Relaxed crystal structures

Y6Ni2Pb (Immm), relaxed in r2SCAN:
{"group": "Immm", "cell": {"a": 9.398, "b": 9.849, "c": 10.17}, "sites": [["Y", "8n", 0.2969, 0.181, 0], ["Y", "8m", 0.3099, 0, 0.3264], ["Y", "8l", 0, 0.2087, 0.2269], ["Ni", "4j", 0.5, 0, 0.1238], ["Ni", "4g", 0, 0.3582, 0], ["Pb", "2c", 0.5, 0.5, 0], ["Pb", "2a", 0, 0, 0]]}

La12Ni2Pb3 (I4/mmm), relaxed in r2SCAN:
{"group": "I4/mmm", "cell": {"a": 9.763, "c": 11.453}, "sites": [["La", "8h", 0.3121, 0.3121, 0], ["La", "16n", 0, 0.2473, 0.2044], ["Ni", "4e", 0, 0, 0.3809], ["Pb", "2a", 0, 0, 0], ["Pb", "4c", 0, 0.5, 0]]}

Y5NiGa2 (Fmmm), relaxed in r2SCAN:
{"group": "Fmmm", "cell": {"a": 10.974, "b": 10.802, "c": 13.381}, "sites": [["Y", "8e", 0.25, 0.25, 0], ["Y", "16m", 0, 0.1592, 0.1423], ["Y", "16n", 0.3245, 0, 0.1419], ["Ni", "8g", 0.1187, 0, 0], ["Ga", "8h", 0, 0.3753, 0], ["Ga", "8f", 0.25, 0.25, 0.25]]}

Y5NiGaPb (Fmmm), relaxed in r2SCAN:
{"group": "Fmmm", "cell": {"a": 11.064, "b": 11.311, "c": 13.357}, "sites": [["Y", "8e", 0.25, 0.25, 0], ["Y", "16m", 0, 0.1513, 0.1369], ["Y", "16n", 0.3262, 0, 0.1357], ["Ni", "8g", 0.1244, 0, 0], ["Ga", "8h", 0, 0.3679, 0], ["Pb", "8f", 0.25, 0.25, 0.25]]}

Y6NiZn2 (Immm), relaxed in r2SCAN:
{"group": "Immm", "cell": {"a": 9.409, "b": 9.763, "c": 10.104}, "sites": [["Y", "8n", 0.2788, 0.1775, 0], ["Y", "8m", 0.309, 0, 0.3171], ["Y", "8l", 0, 0.1881, 0.246], ["Ni", "4j", 0.5, 0, 0.1115], ["Zn", "4g", 0, 0.343, 0], ["Zn", "2c", 0.5, 0.5, 0], ["Zn", "2a", 0, 0, 0]]}

Y12Ni2Zn5 (Immm), relaxed in r2SCAN:
{"group": "Immm", "cell": {"a": 9.918, "b": 9.661, "c": 10.117}, "sites": [["Y", "8n", 0.3175, 0.2124, 0], ["Y", "8m", 0.311, 0, 0.2959], ["Y", "8l", 0, 0.1843, 0.2193], ["Ni", "4j", 0.5, 0, 0.113], ["Zn", "4g", 0, 0.367, 0], ["Zn", "2c", 0.5, 0.5, 0], ["Zn", "4e", 0.1217, 0, 0]]}

Ca12Ni2Pb3 (I4/mmm), relaxed in r2SCAN:
{"group": "I4/mmm", "cell": {"a": 10.062, "c": 10.352}, "sites": [["Ca", "8h", 0.3086, 0.3086, 0], ["Ca", "16n", 0, 0.2519, 0.2021], ["Ni", "4e", 0, 0, 0.3897], ["Pb", "2a", 0, 0, 0], ["Pb", "4c", 0, 0.5, 0]]}
